Relaxed structures from a DFT study of the gas-phase silylation MoI4 + SiH4 → Mo(SiH3)I3 + HI

They can include metastable forms and fragments. Learned potentials proposed many of the starting structures.

A free molecule (3 H, 3 I, 1 Mo and 1 Si atoms, triplet), relaxed in ωB97X-D3(BJ):
8
pbc="F F F"
Mo 0.446 0.576 -1.16
I 0.17 -1.562 -2.487
I -1.399 2.309 -1.174
I 2.704 1.157 -0.171
Si -0.354 -0.457 0.92
H 0.509 -1.611 1.289
H -1.749 -0.943 0.751
H -0.327 0.531 2.032

A free molecule (3 H, 3 I, 1 Mo and 1 Si atoms, singlet), relaxed in ωB97X-D3(BJ):
8
pbc="F F F"
Mo 0.436 0.57 -1.157
I 0.177 -1.556 -2.502
I -1.392 2.319 -1.169
I 2.693 1.146 -0.18
Si -0.352 -0.457 0.922
H 0.517 -1.603 1.302
H -1.744 -0.954 0.753
H -0.336 0.535 2.031

The reactants' complex (4 H, 4 I, 1 Mo and 1 Si atoms, triplet), relaxed in ωB97X-D3(BJ):
10
pbc="F F F"
Mo -0.615 -1.384 -1.587
I 1.813 -1.302 -2.298
I -0.796 -2.094 0.838
I -1.822 -3.091 -3.012
I -1.719 0.869 -1.928
Si 0.625 1.398 1.598
H 1.138 0.915 0.292
H 1.134 2.772 1.843
H 1.1 0.498 2.679
H -0.858 1.418 1.576
